Relaxed surfaces of Au2ZnO4 (I41/amd)

Miller indices refer to the conventional cell with roughly a = 5.9 Å, c = 11.3 Å. A slab's termination, or an adsorbate's site, needn't be the most stable one. Unless it was free, the lattice is the bulk crystal's, which may come from another functional.

A (001) slab (16 Au, 32 O and 8 Zn atoms), relaxed in r2SCAN:
56
Lattice="8.2731 0 0 0 8.2731 0 0 0 25.8084" pbc="T T F"
O 4.001 4.001 8.02
O 6.34 6.34 8.02
O 2.179 2.179 8.261
O 8.163 8.163 8.261
Au 6.221 0.001 8.526
Au 4.12 2.067 8.526
Au 2.067 4.12 8.526
Au 0.001 6.221 8.526
Zn 5.171 5.171 8.848
O 4.217 0.119 8.856
O 6.125 1.95 8.856
O 0.119 4.217 8.856
O 1.95 6.125 8.856
Zn 7.419 2.922 9.851
Zn 2.922 7.419 9.851
O 6.052 4.289 10.666
O 4.289 6.052 10.666
O 1.97 0.099 11.244
O 0.099 1.97 11.244
Au 4.141 4.141 11.347
Au 6.201 6.201 11.347
Au 2.075 2.075 11.543
Au 8.266 8.266 11.543
O 4.042 2.216 11.871
O 2.216 4.042 11.871
O 8.125 6.299 11.871
O 6.299 8.125 11.871
Zn 5.171 1.034 12.904
Zn 1.034 5.171 12.904
O 6.353 2.163 13.938
O 8.179 3.989 13.938
O 2.163 6.353 13.938
O 3.989 8.179 13.938
Au 6.212 4.129 14.265
Au 4.129 6.212 14.265
Au 2.064 0.004 14.462
Au 0.004 2.064 14.462
O 4.235 4.235 14.564
O 6.106 6.106 14.564
O 0.153 0.153 15.142
O 1.916 1.916 15.142
Zn 3.283 3.283 15.958
Zn 7.059 7.059 15.958
O 6.086 0.08 16.953
Zn 1.034 1.034 16.96
O 4.255 1.988 16.953
O 1.988 4.255 16.953
O 0.08 6.086 16.953
Au 6.204 2.085 17.283
Au 8.256 4.138 17.283
Au 2.085 6.204 17.283
Au 4.138 8.256 17.283
O 6.315 4.026 17.548
O 4.026 6.315 17.548
O 8.138 2.203 17.788
O 2.203 8.138 17.788

A (001) slab (8 Au, 16 O and 4 Zn atoms), relaxed in r2SCAN with the first 11 atoms held:
28
Lattice="5.8499 0 0 0 5.8499 0 0 0 24.6957" pbc="T T F"
O 1.323 1.462 11.12
O 4.527 1.462 11.12
Au 0 0 11.456
Au 0 2.925 11.456
O 1.323 4.387 11.792
O 4.527 4.387 11.792
Zn 2.925 4.387 12.904
O 2.925 0.139 14.017
O 2.925 2.786 14.017
Au 1.462 1.462 14.353
Au 4.387 1.462 14.353
O 0 3.063 8.126
O 0 5.712 8.126
Au 1.462 4.387 8.566
Au 4.388 4.387 8.566
O 2.925 3.054 8.921
O 2.925 5.721 8.921
Zn 0 1.462 9.057
Zn 2.925 1.462 10.028
O 0 0.122 14.635
O 0 2.803 14.635
Zn 0 4.387 15.872
O 1.624 4.387 16.874
O 4.226 4.387 16.874
Au 2.925 0.019 17.177
Au 2.925 2.906 17.177
O 1.646 1.462 17.472
O 4.204 1.462 17.472
